Relaxed structures: Pnma Ni2Si(100) on Fm-3m Al(110)

4 cells of Ni2Si(100) on 9 of Al(110), with [001] along [1-11]; the film is strained by −1.2% and −1.5% in the plane and +2.1% along its normal. The learned potential PET-MAD placed the film on the substrate, for up to three pairs of terminations. DFT then relaxed up to 6 Å on each side of the interface, with the rest of the substrate held and the rest of the film rigid, and the same atoms of each slab alone.

The strained slab of Pnma Ni2Si(100) alone (80 Ni and 40 Si atoms), relaxed in r2SCAN+rVV10:
120
Lattice="-5.6254 3.9777 0 -8.4381 -11.9332 0 0 0 25.6" pbc="T T F"
Ni -9.873 -8.945 7.141
Si -11.739 -7.625 7.122
Ni -7.763 -5.962 7.141
Si -9.63 -4.641 7.122
Ni -5.654 -2.978 7.141
Si -7.52 -1.658 7.122
Ni -3.544 0.005 7.141
Si -5.411 1.325 7.122
Si -7.836 -8.147 7.535
Si -5.726 -5.164 7.535
Si -3.617 -2.181 7.535
Si -1.507 0.802 7.535
Ni -11.63 -5.464 7.677
Ni -9.521 -2.481 7.678
Ni -7.411 0.502 7.678
Ni -5.301 3.486 7.678
Ni -9.71 -6.823 8.264
Ni -7.6 -3.839 8.265
Ni -5.491 -0.856 8.265
Ni -3.381 2.127 8.265
Ni -8.237 -10.101 8.693
Ni -6.128 -7.118 8.693
Ni -4.018 -4.135 8.693
Ni -1.908 -1.151 8.693
Ni -11.894 -7.516 9.431
Ni -9.785 -4.533 9.431
Ni -7.675 -1.549 9.431
Ni -5.566 1.434 9.431
Si -10.056 -8.815 9.509
Si -7.947 -5.832 9.509
Si -5.837 -2.849 9.509
Si -3.727 0.134 9.509
Si -11.834 -5.32 9.943
Si -9.725 -2.337 9.943
Si -7.615 0.646 9.943
Si -5.506 3.63 9.943
Ni -8.046 -7.999 10.151
Ni -5.936 -5.016 10.151
Ni -3.827 -2.032 10.151
Ni -1.717 0.951 10.151
Ni -10.027 -6.6 10.826
Ni -7.917 -3.616 10.826
Ni -5.807 -0.633 10.826
Ni -3.698 2.35 10.826
Ni -7.776 -10.427 11.23
Ni -5.666 -7.444 11.23
Ni -3.557 -4.46 11.231
Ni -1.447 -1.477 11.231
Ni -9.79 -9.005 11.806
Ni -7.681 -6.022 11.806
Ni -5.571 -3.038 11.806
Ni -3.462 -0.055 11.806
Si -11.617 -7.714 12.079
Si -9.508 -4.73 12.079
Si -7.398 -1.747 12.079
Si -5.289 1.236 12.079
Si -7.757 -8.199 12.442
Si -5.648 -5.216 12.442
Si -3.538 -2.233 12.442
Si -1.429 0.751 12.442
Ni -11.555 -5.518 12.68
Ni -9.446 -2.535 12.68
Ni -7.336 0.449 12.68
Ni -5.227 3.432 12.68
Ni -9.564 -6.947 13.321
Ni -7.455 -3.964 13.321
Ni -5.345 -0.981 13.321
Ni -3.236 2.003 13.321
Ni -8.291 -10.065 13.697
Ni -6.181 -7.082 13.697
Ni -4.072 -4.099 13.697
Ni -1.962 -1.115 13.697
Ni -11.906 -7.513 14.316
Ni -9.797 -4.53 14.316
Ni -7.687 -1.547 14.316
Ni -5.578 1.437 14.316
Si -10.081 -8.808 14.625
Si -7.972 -5.824 14.625
Si -5.862 -2.841 14.625
Si -3.753 0.142 14.625
Si -11.809 -5.342 14.964
Si -9.7 -2.359 14.964
Si -7.59 0.624 14.964
Si -5.481 3.608 14.964
Ni -8.036 -8.011 15.229
Ni -5.926 -5.028 15.229
Ni -3.817 -2.044 15.229
Ni -1.707 0.939 15.229
Ni -10.03 -6.605 15.79
Ni -7.92 -3.622 15.79
Ni -5.811 -0.639 15.79
Ni -3.701 2.344 15.79
Ni -7.852 -10.376 16.096
Ni -5.742 -7.393 16.096
Ni -3.633 -4.409 16.096
Ni -1.523 -1.426 16.096
Ni -9.812 -8.99 16.893
Ni -7.703 -6.007 16.893
Ni -5.593 -3.023 16.893
Ni -3.484 -0.04 16.893
Ni -11.571 -5.505 17.375
Ni -9.461 -2.522 17.375
Ni -7.352 0.461 17.375
Ni -5.242 3.445 17.375
Si -7.799 -8.175 17.598
Si -11.636 -7.699 17.572
Si -5.69 -5.192 17.598
Si -9.527 -4.716 17.572
Si -3.58 -2.208 17.598
Si -7.417 -1.732 17.572
Si -1.47 0.775 17.598
Si -5.308 1.251 17.572
Ni -9.599 -6.9 18.196
Ni -7.489 -3.917 18.196
Ni -5.38 -0.934 18.196
Ni -3.27 2.05 18.196
Ni -8.013 -10.261 18.445
Ni -5.903 -7.278 18.445
Ni -3.794 -4.294 18.445
Ni -1.684 -1.311 18.445
